Relaxed structures: Fm-3m Na2S(111) on R-3m KHoS2(0001)

3 cells of Na2S(111) on 4 of KHoS2(0001), with [11-2] along [1-210]; the film is strained by +0.9% and +0.9% in the plane and −0.5% along its normal. The learned potential PET-MAD placed the film on the substrate, for up to three pairs of terminations. DFT then relaxed up to 6 Å on each side of the interface, with the rest of the substrate held and the rest of the film rigid, and the same atoms of each slab alone.

The interface (12 Ho, 12 K, 30 Na and 39 S atoms), relaxed in r2SCAN+rVV10:
93
Lattice="-7.9991 0 0 3.9996 -6.9274 0 0 0 53.76" pbc="T T F"
K -2.024 -3.479 7.247
K -4.024 -0.015 7.247
S -3.997 -4.615 9.133
S -0.006 -4.621 9.097
S -5.997 -1.152 9.133
S -2.006 -1.157 9.097
Ho -2.02 -5.784 10.628
Ho 2.013 -5.767 10.586
Ho -4.02 -2.32 10.628
Ho 0.013 -2.304 10.586
S 0.014 -6.918 12.107
S -1.986 -3.454 12.107
S 1.985 -3.471 12.108
S -0.015 -0.007 12.108
K -4 -4.618 14.242
K 0 -4.618 14.242
K -5.999 -1.155 14.242
K -2 -1.155 14.242
S -2 -5.773 16.403
S 2 -5.773 16.403
S -4 -2.309 16.403
S 0 -2.309 16.403
Ho -2 -3.464 17.878
Ho 2 -3.464 17.878
Ho -4 0 17.878
Ho 0 0 17.878
S -4 -4.618 19.353
S 0 -4.618 19.353
S -5.999 -1.155 19.353
S -2 -1.155 19.353
K -2 -5.773 21.514
K 2 -5.773 21.514
K -4 -2.309 21.514
K 0 -2.309 21.514
S 0.013 -6.919 23.685
S -1.98 -3.462 23.679
S 1.99 -3.472 23.676
S -0.005 -0.008 23.667
Ho -3.984 -4.62 25.139
Ho -5.997 -1.151 25.144
Ho -0.005 -4.621 25.182
Ho -1.995 -1.161 25.158
S -2.015 -5.78 26.637
S 2.031 -5.76 26.649
S -4.008 -2.321 26.588
S 0.012 -2.305 26.661
Na -5.971 -3.447 28.33
Na 0.012 -0.021 28.361
K -3.908 -0.086 28.762
K -2.154 -3.267 29.02
S -1.018 -0.756 30.749
S -5.033 -2.806 30.752
S -1.213 -5.43 30.956
Na -6.472 -0.722 31.474
Na -3.963 -5.139 31.566
Na 0.24 -3.3 31.584
Na -3.503 -0.637 31.773
Na -5.029 -3.018 33.576
Na -1.072 -0.735 33.584
Na -1.104 -5.294 33.651
S -3.758 -5.346 34.487
S 0.298 -2.995 34.47
S -3.74 -0.707 34.529
Na 1.6 -5.324 35.436
Na -2.399 -3.015 35.436
Na -6.399 -0.706 35.436
Na -3.732 -5.325 37.301
Na 0.267 -3.016 37.301
Na -3.732 -0.707 37.301
S 1.6 -5.324 38.229
S -2.399 -3.015 38.229
S -6.399 -0.706 38.229
Na -1.066 -5.324 39.157
Na -5.066 -3.015 39.157
Na -1.066 -0.706 39.157
Na 1.601 -5.325 41.022
Na -2.399 -3.016 41.022
Na -6.398 -0.707 41.022
S -1.066 -5.324 41.951
S -5.066 -3.015 41.951
S -1.066 -0.706 41.951
Na -3.739 -5.328 42.873
Na 0.261 -3.019 42.873
Na -3.739 -0.71 42.873
Na -1.056 -5.32 44.724
Na -5.055 -3.01 44.724
Na -1.056 -0.701 44.724
S -3.727 -5.324 45.694
S 0.273 -3.015 45.694
S -3.727 -0.706 45.694
Na 1.604 -5.325 46.53
Na -2.396 -3.015 46.53
Na -6.396 -0.706 46.53

The strained slab of Fm-3m Na2S(111) alone (30 Na and 15 S atoms), relaxed in r2SCAN+rVV10:
45
Lattice="-7.9991 0 0 3.9996 -6.9274 0 0 0 30.24" pbc="T T F"
Na 1.603 -5.323 6.839
Na -2.394 -3.016 6.833
Na -6.396 -0.702 6.833
S -1.061 -5.32 7.666
S -5.062 -3.012 7.666
S -1.059 -0.708 7.663
Na -3.73 -5.324 8.621
Na 0.27 -3.006 8.627
Na -3.726 -0.705 8.62
Na -1.059 -5.327 10.474
Na -5.064 -3.021 10.475
Na -1.062 -0.706 10.478
S -3.728 -5.326 11.399
S 0.271 -3.016 11.402
S -3.729 -0.707 11.4
Na 1.603 -5.325 12.313
Na -2.396 -3.016 12.313
Na -6.396 -0.707 12.313
Na -3.729 -5.326 14.177
Na 0.27 -3.017 14.177
Na -3.729 -0.708 14.177
S 1.603 -5.325 15.106
S -2.397 -3.016 15.106
S -6.396 -0.707 15.106
Na -1.063 -5.325 16.034
Na -5.063 -3.016 16.034
Na -1.063 -0.707 16.034
Na 1.604 -5.326 17.899
Na -2.396 -3.017 17.899
Na -6.396 -0.708 17.899
S -1.063 -5.325 18.828
S -5.063 -3.016 18.828
S -1.063 -0.707 18.828
Na -3.736 -5.329 19.749
Na 0.264 -3.02 19.749
Na -3.736 -0.71 19.749
Na -1.053 -5.321 21.601
Na -5.052 -3.011 21.601
Na -1.053 -0.702 21.601
S -3.724 -5.325 22.571
S 0.276 -3.016 22.571
S -3.724 -0.707 22.571
Na 1.606 -5.326 23.407
Na -2.393 -3.016 23.407
Na -6.393 -0.707 23.407
